Relaxed surfaces of Ca2SiS4 (Pnma)

Miller indices refer to the conventional cell with roughly a = 13.5 Å, b = 8.2 Å, c = 6.2 Å. A slab's termination, or an adsorbate's site, needn't be the most stable one. Unless it was free, the lattice is the bulk crystal's, which may come from another functional.

A (301) slab (24 Ca, 48 S and 12 Si atoms), relaxed in r2SCAN+rVV10:
84
Lattice="8.1594 0 0 0 22.9713 0 0 0 25.7057" pbc="T T F"
S 6.12 17.569 7.555
S 6.12 21.113 7.629
S 4.426 10.083 8.325
S 7.813 10.083 8.325
S 0.309 13.88 8.294
S 3.771 13.88 8.294
S 2.04 6.776 8.648
Si 6.12 9.02 8.648
Ca 6.12 12.383 8.563
Si 6.12 19.355 8.711
Ca 6.12 0.474 8.979
S 2.04 3.022 9.11
Ca 4.239 16.43 9.226
Ca 8 16.43 9.226
Ca 0.149 5.133 9.318
Ca 3.931 5.133 9.318
S 6.12 7.077 9.34
S 6.12 3.285 9.509
Si 2.04 13.739 9.531
Ca 2.04 9.217 9.714
S 0.403 0.004 10.073
S 3.677 0.004 10.073
S 4.395 19.146 10.054
S 7.844 19.146 10.054
Ca 2.04 20.677 10.128
Si 2.04 1.374 10.374
S 2.04 15.621 10.65
S 2.04 12.055 10.844
S 6.12 15.964 11.22
S 6.12 12.445 11.287
Si 6.12 3.733 11.618
S 4.442 4.975 12.042
S 7.797 4.975 12.042
S 0.332 8.809 11.985
S 3.748 8.809 11.985
Ca 6.12 18.594 12.225
Ca 6.12 7.254 12.298
Si 6.12 14.241 12.449
S 2.04 1.815 12.475
S 6.12 1.956 12.778
Ca 0 0 12.853
Ca 4.08 0 12.853
Ca 0 11.486 12.853
Ca 4.08 11.486 12.853
S 2.04 21.015 12.928
S 6.12 21.156 13.231
Si 2.04 8.73 13.257
Ca 2.04 15.717 13.408
Ca 2.04 4.377 13.48
S 4.411 14.162 13.721
S 7.828 14.162 13.721
S 0.362 17.996 13.664
S 3.718 17.996 13.664
Si 2.04 19.238 14.088
S 2.04 10.526 14.419
S 2.04 7.008 14.486
S 6.12 10.916 14.862
S 6.12 7.351 15.055
Si 6.12 21.597 15.332
Ca 6.12 2.294 15.578
S 4.483 22.967 15.633
S 7.756 22.967 15.633
S 0.316 3.825 15.652
S 3.764 3.825 15.652
Ca 6.12 13.755 15.992
Si 6.12 9.233 16.175
S 2.04 19.686 16.197
S 2.04 15.894 16.365
Ca 4.228 17.839 16.388
Ca 8.011 17.839 16.388
Ca 0.159 6.542 16.48
Ca 3.92 6.542 16.48
S 6.12 19.949 16.596
Ca 2.04 22.498 16.726
Si 2.04 3.616 16.995
Ca 2.04 10.588 17.142
Si 2.04 13.951 17.058
S 6.12 16.195 17.058
S 4.389 9.091 17.411
S 7.85 9.091 17.411
S 0.347 12.888 17.38
S 3.733 12.888 17.38
S 2.04 1.858 18.076
S 2.04 5.402 18.15

A (121) slab (32 Ca, 64 S and 16 Si atoms), relaxed in r2SCAN+rVV10 with the first 46 atoms held:
112
Lattice="14.8483 0 0 5.1823 13.8937 0 0 0 28.087" pbc="T T F"
Ca 6.55 11.753 11.707
Si 11.979 6.642 11.768
S 12.644 8.677 11.832
S 8.968 10.274 11.775
S 5.332 9.19 11.885
S 16.781 10.129 12.347
Ca 5.182 0.836 12.391
Ca 12.606 0.836 12.391
Si 1.964 2.136 12.386
S 13.614 5.437 12.435
Ca 7.773 7.783 12.391
Ca 15.198 7.783 12.391
Si 13.583 13.43 12.397
S 10.215 6.376 12.897
S 6.579 5.292 13.008
S 2.903 6.89 12.951
Si 3.568 8.924 13.015
Ca 8.996 3.813 13.075
Ca 11.383 10.727 13.206
S 7.736 1.356 13.309
S 15.048 1.833 13.506
S 3.599 2.879 13.546
S 13.801 11.996 13.968
S 11.412 2.734 14.119
S 6.766 11.851 14.541
S 10.165 12.897 14.581
S 17.477 13.374 14.778
Ca 13.829 4.003 14.881
Ca 16.216 10.917 15.012
Si 6.797 5.806 15.072
S 7.461 7.84 15.136
S 3.786 9.438 15.079
S 14.998 8.354 15.19
Ca 0 0 15.696
Ca 7.424 0 15.696
Si 11.63 1.3 15.69
S 8.432 4.601 15.74
Ca 2.591 6.947 15.696
Ca 10.015 6.947 15.696
S 11.599 9.293 15.652
Si 8.401 12.594 15.701
S 5.033 5.54 16.202
S 16.245 4.456 16.312
S 12.569 6.053 16.255
Si 13.234 8.088 16.319
Ca 3.814 2.977 16.38
S 6.941 4.579 7.701
S 17.241 13.668 7.808
S 7.497 1.129 7.863
S 14.955 1.865 8.176
S 17.758 9.443 8.278
S 10.509 10.104 8.514
S 14.265 10.999 8.558
Ca 12.101 12.42 8.604
Si 7.033 2.914 8.933
Ca 9.154 5.506 8.903
Ca 10.003 1.167 8.983
Si 17.294 7.613 9.037
S 7.157 11.079 9.021
Si 13.4 0.745 9.102
Ca 2.632 1.848 9.145
S 4.03 6.34 9.143
Ca 5.508 8.84 9.095
Ca 12.938 8.799 9.101
S 15.363 7.061 9.493
S 8.017 7.838 9.588
S 11.812 6.149 9.668
Si 8.771 9.883 9.675
Ca 16.618 11.618 9.724
Ca 14.111 4.282 9.849
S 12.283 2.319 10.118
S 5.218 2.588 10.066
S 8.703 3.259 10.304
S 19.078 13.106 10.562
S 1.74 3.704 10.947
S 11.899 12.711 11.293
S 15.366 13.62 11.323
S 2.605 0.357 11.4
Ca 4.233 4.809 11.563
Ca 6.132 9.921 16.524
S 2.578 0.479 16.687
S 9.847 1.11 16.764
S 13.313 2.019 16.794
S 8.624 11.026 17.14
S 6.135 1.624 17.525
S 16.51 11.471 17.783
S 5.146 12.142 18.021
S 12.93 12.411 17.969
Ca 11.102 10.448 18.238
Ca 8.594 3.112 18.363
Si 16.442 4.847 18.412
S 13.401 8.581 18.419
S 17.196 6.892 18.499
S 9.85 7.669 18.594
S 6.334 8.39 18.944
Ca 7.733 12.882 18.942
Si 6.63 0.092 18.985
Ca 4.856 5.889 18.992
Ca 12.275 5.931 18.986
Si 7.918 7.117 19.05
S 3.207 3.651 19.066
Ca 15.21 13.563 19.104
Ca 16.059 9.224 19.184
Si 18.18 11.816 19.154
Ca 13.112 2.31 19.483
S 10.948 3.731 19.529
S 14.704 4.626 19.573
S 7.454 5.287 19.809
S 10.258 12.865 19.911
S 17.716 13.601 20.224
S 7.972 1.062 20.278
S 18.271 10.151 20.386

A (321) slab (32 Ca, 64 S and 16 Si atoms), relaxed in r2SCAN+rVV10 with the first 44 atoms held:
112
Lattice="14.8483 0 0 0.6985 16.9109 0 0 0 26.8864" pbc="T T F"
Ca 6.9 14.969 11.271
Si 8.401 0.862 11.583
S 1.746 5.194 11.703
S 11.761 7.983 11.68
S 2.978 11.558 11.92
S 0.549 9.024 12.002
Ca 5.182 2.061 12.086
Ca 12.606 2.061 12.086
Ca 5.532 10.516 12.086
Ca 12.956 10.516 12.086
S 10.514 12.009 12.17
S 8.086 9.475 12.252
S 14.15 13.05 12.492
S 9.317 15.839 12.469
Si 1.964 3.26 12.589
Ca 4.163 6.064 12.901
S 2.282 15.482 12.94
S 7.115 12.693 12.962
Ca 11.733 14.438 13.008
S 7.736 2.181 13.133
Si 8.75 11.323 13.105
S 5.681 16.429 13.385
S 0.2 2.543 13.501
Si 11.979 7.649 13.781
S 12.993 16.791 13.753
S 3.599 3.49 13.947
Ca 8.996 4.534 13.879
S 13.614 6.279 13.924
Ca 1.717 12.908 13.986
Si 3.917 15.712 14.298
S 11.412 3.133 14.417
S 6.579 5.921 14.395
S 12.644 9.497 14.635
S 10.215 6.963 14.717
Ca 0 0 14.801
Ca 7.424 0 14.801
Ca 0.349 8.455 14.801
Ca 7.773 8.455 14.801
S 5.332 9.948 14.885
S 2.903 7.414 14.967
S 8.968 10.989 15.206
S 4.135 13.778 15.184
Si 11.63 1.199 15.303
Ca 13.829 4.003 15.615
S 12.098 2.602 7.533
S 7.629 3.973 8.111
S 0.371 4.232 8.152
S 9.236 10.319 8.575
Ca 11.923 0.199 8.844
Ca 4.657 8.578 8.82
Si 13.619 3.136 8.932
S 6.978 7.275 8.92
S 2.239 9.945 8.963
Si 7.73 11.636 8.974
S 8.237 13.593 9.023
Ca 10.091 3.743 9.185
S 5.759 11.087 9.215
Ca 2.742 4.052 9.433
Ca 3.15 12.705 9.426
S 0.766 14.18 9.371
S 13.318 11.511 9.505
Ca 10.796 12.534 9.459
Si 7.115 5.247 9.638
S 4.534 14.885 9.829
S 14.15 1.243 9.89
S 6.814 0.664 10.239
S 12.282 14.724 10.202
Ca 9.216 7.979 10.311
Ca 2.36 16.3 10.338
S 12.595 4.34 10.425
Si 13.961 13.345 10.358
S 5.25 4.713 10.608
S 10.243 1.445 10.671
S 2.641 1.93 11.04
S 8.76 5.388 11.081
Si 2.327 9.715 11.062
Ca 14.171 6.454 11.209
S 3.964 8.343 11.385
S 1.917 10.628 15.502
Ca 6.558 12.518 15.678
S 2.541 0.131 15.846
Si 3.554 9.257 15.824
S 11.969 13.584 15.806
S 9.787 0.616 16.215
S 0.63 14.258 16.278
Ca 3.52 2.672 16.549
Si 6.768 5.627 16.528
S 8.134 14.632 16.462
S 13.217 1.397 16.648
Ca 11.513 10.993 16.575
S 8.447 4.248 16.685
S 5.88 0.818 16.997
S 1.347 4.087 17.057
Si 13.614 13.725 17.248
Ca 9.933 6.437 17.427
S 7.411 7.461 17.382
S 5.115 4.792 17.516
Ca 2.731 6.267 17.46
Ca 3.139 14.92 17.453
S 14.97 7.885 17.672
Ca 10.638 15.229 17.702
S 12.492 5.379 17.863
Si 12.999 7.336 17.913
S 3.642 9.027 17.923
Ca 8.108 1.862 18.043
S 13.751 11.697 17.966
Si 7.11 15.836 17.955
Ca 1.223 10.394 18.066
S 11.493 8.653 18.312
S 5.51 14.74 18.735
S 13.1 14.999 18.776
S 8.631 16.37 19.353

A (011) slab (24 Ca, 48 S and 12 Si atoms), relaxed in r2SCAN+rVV10 with the first 34 atoms held:
84
Lattice="10.2494 0 0 0 13.4691 0 0 0 29.8338" pbc="T T F"
Ca 3.248 0 12.448
S 5.828 1.24 12.424
S 0.703 5.495 12.424
Ca 8.372 6.735 12.448
S 5.792 7.974 12.472
S 0.667 12.229 12.472
Ca 10.07 3.054 13.585
Ca 4.946 3.681 13.585
S 2.659 8.998 13.807
S 7.783 11.205 13.807
S 2.523 2.264 13.985
S 7.648 4.471 13.985
Si 4.514 7.994 14.152
Si 9.639 12.21 14.152
S 9.158 0.729 14.786
S 4.033 6.006 14.786
Ca 6.496 0 14.917
Ca 1.371 6.735 14.917
S 8.958 7.463 15.048
S 3.834 12.74 15.048
Si 3.352 1.259 15.681
Si 8.477 5.476 15.681
S 5.343 8.998 15.848
S 0.219 11.205 15.848
S 5.208 2.264 16.026
S 0.083 4.471 16.026
Ca 8.046 9.788 16.249
Ca 2.921 10.415 16.249
Ca 9.743 0 17.386
S 2.074 1.24 17.362
S 7.199 5.495 17.362
Ca 4.619 6.735 17.386
S 2.038 7.974 17.41
S 7.163 12.229 17.41
S 3.828 13.325 7.508
S 9.185 6.903 7.664
Ca 5.651 11.564 8.251
S 6.392 8.989 8.806
S 1.093 11.369 8.755
Ca 8.816 4.289 8.892
S 6.409 2.53 9
Ca 3.674 2.731 9.008
S 1.288 4.162 9.094
Si 2.749 12.585 9.149
Si 8.12 7.681 9.206
S 2.158 7.395 9.859
S 7.331 12.795 9.97
Ca 4.78 7.084 10.098
S 2.148 0.904 10.18
S 7.211 5.953 10.171
Ca 9.956 13.26 10.155
S 3.969 11.367 10.534
Si 7.043 1.393 10.655
Si 1.941 5.444 10.653
S 9.074 8.858 10.785
S 8.97 2.213 11.044
S 3.895 4.633 11.08
Ca 1.523 9.754 11.1
Ca 6.8 10.35 11.369
Ca 1.067 3.616 18.465
Ca 6.344 3.02 18.734
S 9.146 8.947 18.79
S 3.971 11.368 18.753
S 9.042 2.124 19.049
Si 0.823 8.128 19.179
Si 5.925 12.179 19.18
S 3.898 4.632 19.299
Ca 3.086 0.35 19.736
Ca 8.16 6.526 19.678
S 5.719 7.638 19.654
S 0.656 12.687 19.663
S 0.535 6.06 19.863
S 5.709 0.661 19.975
Si 9.996 0.947 20.628
Si 5.118 5.85 20.685
S 6.578 10.896 20.739
S 1.458 9.264 20.834
Ca 4.192 9.466 20.826
Ca 9.3 11.023 20.942
S 1.474 2.254 21.027
S 6.773 4.634 21.079
Ca 2.216 4.83 21.583
S 8.931 0.168 22.17
S 4.038 6.59 22.326

A (221) slab (32 Ca, 64 S and 16 Si atoms), relaxed in r2SCAN+rVV10 with the first 39 atoms held:
112
Lattice="14.8483 0 0 -4.4837 15.0959 0 0 0 28.0958" pbc="T T F"
Si 8.401 0.269 11.846
Ca 1.717 12.551 12.043
Ca 5.182 1.539 12.125
Ca 12.606 1.539 12.125
Ca 4.163 5.623 12.207
Si 1.964 2.809 12.404
Si 11.979 7.341 12.787
S 7.736 1.846 13.134
S 4.135 13.622 13.065
S -1.234 6.019 13.175
S -2.205 9.312 13.295
S 0.2 2.268 13.43
Ca 8.996 4.294 13.444
S 5.332 9.801 13.46
Ca 0.349 8.318 13.645
Ca 7.773 8.318 13.645
S 8.968 10.883 13.589
S -2.9 13.355 13.592
S 3.599 3.28 13.698
S 6.579 5.752 13.702
S 10.215 6.834 13.831
Ca 6.55 12.341 13.847
S 0.499 14.367 13.86
S 2.903 7.323 13.996
S 1.933 10.616 14.116
S 11.412 3.013 14.226
S 7.811 14.79 14.157
Si 3.568 9.294 14.503
Si -1.265 13.826 14.887
Ca 11.383 11.012 15.084
Ca 0 0 15.166
Ca 7.424 0 15.166
Ca -1.019 4.084 15.248
Si 11.63 1.27 15.445
Si 6.797 5.802 15.829
S -1.047 12.083 16.106
S 2.554 0.306 16.175
S 8.432 4.48 16.216
S 7.461 7.773 16.336
S 12.094 1.368 7.535
S 7.536 3.049 7.755
S 0.16 3.463 8.189
S 6.875 6.416 8.577
Si 13.478 2.205 8.917
Ca 9.906 2.606 8.923
Ca 2.755 3.355 9.194
Si 7.059 4.43 9.22
Ca 7.464 14.284 9.237
Ca 9.216 6.856 9.728
S 14.148 0.468 10.074
S 3.897 7.545 10.081
S 2.914 10.82 10.073
S 12.307 3.486 10.202
S 5.259 3.848 10.314
Si 2.373 8.876 10.322
S 10.447 11.494 10.315
Ca -0.74 5.491 10.402
S 2.34 14.941 10.545
S 11.83 7.343 10.63
S 0.434 8.279 10.648
S -0.653 12.328 10.624
S 8.746 4.422 10.666
Ca 5.457 9.835 10.664
Ca -1.946 10.08 10.667
S 10.244 0.644 10.833
S 8.054 8.968 10.931
Ca -2.812 13.798 10.891
S 2.628 1.336 11.006
S 7.08 12.16 11.025
S 1.705 4.66 11.356
Si 8.792 10.918 11.449
S 9.861 0.837 16.473
Ca 3.835 2.732 16.515
Ca 10.063 6.635 16.644
S 0.139 8.44 16.576
S 3.802 9.35 16.648
S 13.316 1.721 16.67
S 1.395 4.212 16.681
Ca 2.51 6.78 16.785
S 6.928 12.017 16.779
S 5.027 5.289 16.857
S 11.505 9.01 16.948
Ca 1.408 11.067 16.935
S 3.205 13.107 17.041
S 12.66 5.828 17.072
S 10.403 12.794 17.212
S 6.142 1.154 17.35
Si -1.633 7.831 17.565
Ca 6.332 9.567 17.98
Si 8.537 12.385 18.18
Ca -1.809 13.673 18.185
Ca 5.511 13.911 18.316
Si 2.173 14.439 18.43
Ca 8.584 2.46 18.489
Si 1.573 4.182 18.845
S 3.152 2.796 19.222
S 0.636 13.184 19.184
Ca 12.968 1.553 19.346
S 2.194 6.138 19.441
S 8.523 10.605 19.353
Ca 10.824 9.262 19.512
S 7.985 13.939 19.503
Ca 4.67 5.049 19.642
S 9.717 6.736 19.574
S 10.893 3.052 19.716
Ca 12.411 5.211 19.736
S -1.586 7.996 19.676
S -0.168 3.623 19.908
Si 7.753 6.204 19.92
S 3.582 15.087 19.855
S 6.21 7.527 20.027
S 7.279 4.277 20.323

A (210) slab (32 Ca, 64 S and 16 Si atoms), relaxed in r2SCAN+rVV10 with the first 28 atoms held:
112
Lattice="12.4055 0 0 0 21.1594 0 0 0 25.4078" pbc="T T F"
Ca 3.224 0.371 11.647
Ca 9.426 0.371 11.647
S 1.439 2.573 11.628
S 7.642 2.573 11.628
Ca 6.081 10.95 11.647
Ca 12.283 10.95 11.647
S 1.662 13.153 11.628
S 7.865 13.153 11.628
S 4.817 5.396 11.968
S 11.019 5.396 11.968
S 4.487 15.976 11.968
S 10.69 15.976 11.968
Ca 3.101 7.433 12.704
Ca 9.304 7.433 12.704
Ca 0 18.013 12.704
Ca 6.203 18.013 12.704
S 1.386 9.47 13.44
S 7.589 9.47 13.44
S 1.715 20.05 13.44
S 7.918 20.05 13.44
S 4.54 1.714 13.78
S 10.743 1.714 13.78
Ca 0.122 3.916 13.761
Ca 6.325 3.916 13.761
S 4.764 12.293 13.78
S 10.967 12.293 13.78
Ca 2.979 14.496 13.761
Ca 9.182 14.496 13.761
Ca 9.45 1.426 7.812
Ca 6.057 12.006 7.812
S 1.236 3.206 8.171
S 7.589 3.236 8.192
S 1.865 13.785 8.171
S 7.917 13.816 8.192
S 10.931 6.149 8.577
S 4.745 6.154 8.56
S 4.576 16.729 8.577
S 10.762 16.733 8.56
Ca 9.282 8.319 8.941
Ca 6.225 18.899 8.941
Ca 2.893 8.2 8.956
Ca 0.208 18.78 8.956
S 7.757 0.012 9.317
S 7.75 10.591 9.317
S 1.729 10.541 9.478
S 1.372 21.121 9.478
S 4.744 1.753 9.644
S 10.763 12.333 9.644
Si 0.672 1.965 9.71
Si 6.797 1.974 9.743
Si 2.429 12.545 9.71
Si 8.71 12.554 9.743
S 10.904 1.968 9.9
Ca 3.159 4.126 9.907
S 4.603 12.547 9.9
Ca 12.348 14.706 9.907
Ca 9.287 4.343 10.108
Ca 6.22 14.923 10.108
Si 5.557 6.683 10.435
S 7.697 6.69 10.444
Si 11.799 6.651 10.437
Si 3.708 17.231 10.437
S 7.81 17.27 10.444
Si 9.95 17.262 10.435
S 1.502 6.524 10.507
S 1.599 17.104 10.507
S 4.775 8.647 10.836
S 10.732 19.227 10.836
S 11.046 8.614 10.898
S 4.461 19.194 10.898
S 7.606 6.233 14.519
S 7.901 16.813 14.519
S 1.393 6.236 14.576
S 1.708 16.816 14.576
S 4.719 8.27 14.884
S 10.788 18.85 14.884
Si 0.62 8.202 14.992
Si 6.839 8.197 14.956
S 10.898 8.254 14.977
Si 2.481 18.782 14.992
S 4.609 18.834 14.977
Si 8.668 18.777 14.956
Ca 3.08 10.565 15.299
Ca 0.021 21.145 15.299
Ca 6.229 0.127 15.497
S 1.607 2.364 15.542
Ca 9.278 10.706 15.497
S 1.495 12.944 15.542
Si 3.784 2.323 15.703
Si 9.883 2.307 15.66
S 7.828 2.494 15.737
Si 5.624 12.887 15.66
Si 11.723 12.902 15.703
S 7.679 13.074 15.737
S 4.507 4.317 15.942
S 11 14.897 15.942
S 10.821 4.282 16.081
S 4.686 14.862 16.081
Ca 3.292 6.625 16.445
Ca 12.215 17.205 16.445
Ca 9.36 6.608 16.482
Ca 6.147 17.187 16.482
S 1.506 8.724 16.843
S 7.629 8.714 16.84
S 1.596 19.304 16.843
S 7.878 19.293 16.84
S 4.332 1.067 17.235
S 10.686 1.053 17.211
S 4.821 11.633 17.211
S 11.174 11.646 17.235
Ca 0.106 2.889 17.603
Ca 2.995 13.468 17.603

A (100) slab (8 Ca, 16 S and 4 Si atoms), relaxed in r2SCAN+rVV10:
28
Lattice="6.2027 0 0 0 8.1594 0 0 0 27.8621" pbc="T T F"
S 4.648 0.4 8.346
S 4.648 3.68 8.346
Ca 3.778 6.12 8.749
S 1.65 2.04 9.327
Si 3.734 2.04 9.345
S 1.432 6.12 9.903
Ca 0.04 0.185 10.589
Ca 0.04 3.894 10.589
S 4.456 2.04 11.406
S 4.465 6.12 11.608
Si 2.357 6.12 11.861
S 1.573 4.439 12.897
S 1.573 7.8 12.897
Ca 2.852 2.04 13.638
Ca 5.953 6.12 14.224
S 4.675 0.359 14.965
S 4.675 3.721 14.965
Si 5.459 2.04 16.001
S 1.364 2.04 16.254
S 1.355 6.12 16.456
Ca 3.141 4.265 17.274
Ca 3.141 7.974 17.274
S 4.533 2.04 17.959
Si 0.633 6.12 18.517
S 4.752 6.12 18.535
Ca 0.677 2.04 19.113
S 1.547 4.48 19.516
S 1.547 7.759 19.516

A (031) slab (40 Ca, 80 S and 20 Si atoms), relaxed in r2SCAN+rVV10:
140
Lattice="13.4691 0 0 0 20.3185 0 0 0 27.4743" pbc="T T F"
S 7.572 6.982 7.449
S 12.704 17.121 7.375
Ca 12.406 3.303 8.11
S 11.156 12.826 8.294
S 9.346 2.803 8.443
S 1.775 3.032 8.501
Si 5.888 7.578 8.51
Si 0.849 17.763 8.466
Ca 10.013 7.879 8.557
S 4.129 13.281 8.64
Ca 10.34 18.086 8.569
S 8.136 19.764 8.635
Ca 7.139 4.551 8.707
S 5.515 9.545 8.682
S 12.223 9.473 8.718
Ca 13.211 14.606 8.707
S 1.147 19.77 8.724
S 11.52 5.673 8.945
S 8.89 16.058 9.023
S 2.099 16.254 9.007
S 4.725 6.004 9.105
Ca 3.582 0.873 9.45
Si 8.19 1.33 9.526
Si 12.128 11.441 9.542
S 6.15 2.141 9.596
Ca 3.14 10.986 9.637
S 0.665 12.223 9.799
S 7.381 12.561 9.755
Ca 6.807 17.412 9.831
Ca 0.002 7.312 10.025
Si 5.457 13.279 10.229
Si 1.159 3.135 10.521
Ca 9.646 13.917 10.464
S 12.618 2.364 10.574
S 4.468 18.893 10.803
Ca 10.372 3.935 10.955
S 9.024 8.486 10.979
S 2.271 8.649 10.971
S 11.417 18.701 10.977
S 5.538 15.235 11.142
Ca 6.902 10.354 11.203
S 1.263 5.077 11.326
S 7.909 5.175 11.294
S 12.233 15.265 11.261
Ca 0.151 20.287 11.443
S 8.953 1.497 11.526
S 11.166 11.582 11.459
S 2.325 1.741 11.667
S 4.659 11.849 11.702
Ca 3.093 16.466 11.677
Ca 3.726 6.423 11.856
Si 7.954 7.101 12.206
Si 12.297 17.156 12.183
Ca 6.623 2.837 12.326
S 6.005 7.913 12.432
Ca 13.431 12.915 12.41
S 7.462 18.274 12.398
S 12.771 8.012 12.566
S 0.806 17.861 12.609
Si 5.473 18.979 12.7
Si 1.291 8.757 12.886
Ca 9.8 19.597 13.075
Ca 10.479 9.475 13.198
S 9.056 14.154 13.356
S 2.233 14.35 13.408
S 4.459 4.235 13.467
S 5.461 0.592 13.577
S 11.217 4.023 13.6
Ca 6.797 15.828 13.574
S 1.286 10.717 13.665
S 8.02 10.803 13.81
S 12.196 0.61 13.897
Ca 0.062 5.692 13.901
S 4.482 17.497 13.875
S 11.193 17.285 14.007
S 8.967 7.17 14.067
S 2.321 7.367 14.119
Ca 3.744 12.046 14.277
Ca 3.065 1.923 14.4
Si 8.025 12.763 14.589
Si 12.208 2.541 14.775
S 7.54 3.659 14.866
S 6.037 13.508 14.908
S 12.74 13.608 15.042
S 0.727 3.247 15.076
Ca 6.696 8.605 15.064
Ca 13.357 18.684 15.149
Si 5.562 4.364 15.291
Si 1.22 14.419 15.268
Ca 10.461 15.097 15.619
Ca 9.828 5.055 15.797
S 11.393 9.672 15.772
S 9.059 19.78 15.807
S 2.218 20.024 15.949
Ca 6.886 1.234 16.032
S 4.432 9.939 16.015
S 7.998 16.443 16.148
S 5.498 6.255 16.213
S 1.175 16.346 16.18
S 12.273 6.286 16.332
Ca 0.168 11.166 16.271
S 4.682 2.819 16.498
S 9.006 12.872 16.503
S 2.29 13.035 16.495
Ca 3.637 17.585 16.519
S 11.203 2.628 16.672
S 5.884 19.157 16.901
Ca 2.911 7.603 17.01
Si 7.893 18.386 16.954
Si 12.192 8.241 17.246
Ca 6.737 14.209 17.45
Ca 0.072 4.109 17.643
S 0.646 8.959 17.719
S 7.4 9.297 17.676
Ca 9.875 10.534 17.838
Si 5.393 10.079 17.933
S 12.884 19.38 17.878
Si 1.456 20.191 17.948
Ca 10.316 0.329 18.024
S 11.459 15.517 18.369
S 8.833 5.267 18.467
S 2.155 5.462 18.452
S 4.786 15.847 18.529
S 1.402 1.756 18.839
S 7.881 1.75 18.75
Ca 6.476 6.914 18.767
S 10.863 8.239 18.835
S 5.489 12.048 18.756
S 12.25 11.975 18.792
Ca 0.405 16.97 18.768
Ca 3.606 3.434 18.905
Ca 3.279 13.642 18.918
Si 7.584 3.757 19.008
Si 12.622 13.943 18.964
S 8.509 18.489 18.973
S 2.612 18.718 19.031
S 4.421 8.695 19.18
Ca 5.671 18.217 19.365
S 0.837 14.538 20.026
S 5.97 4.4 20.099
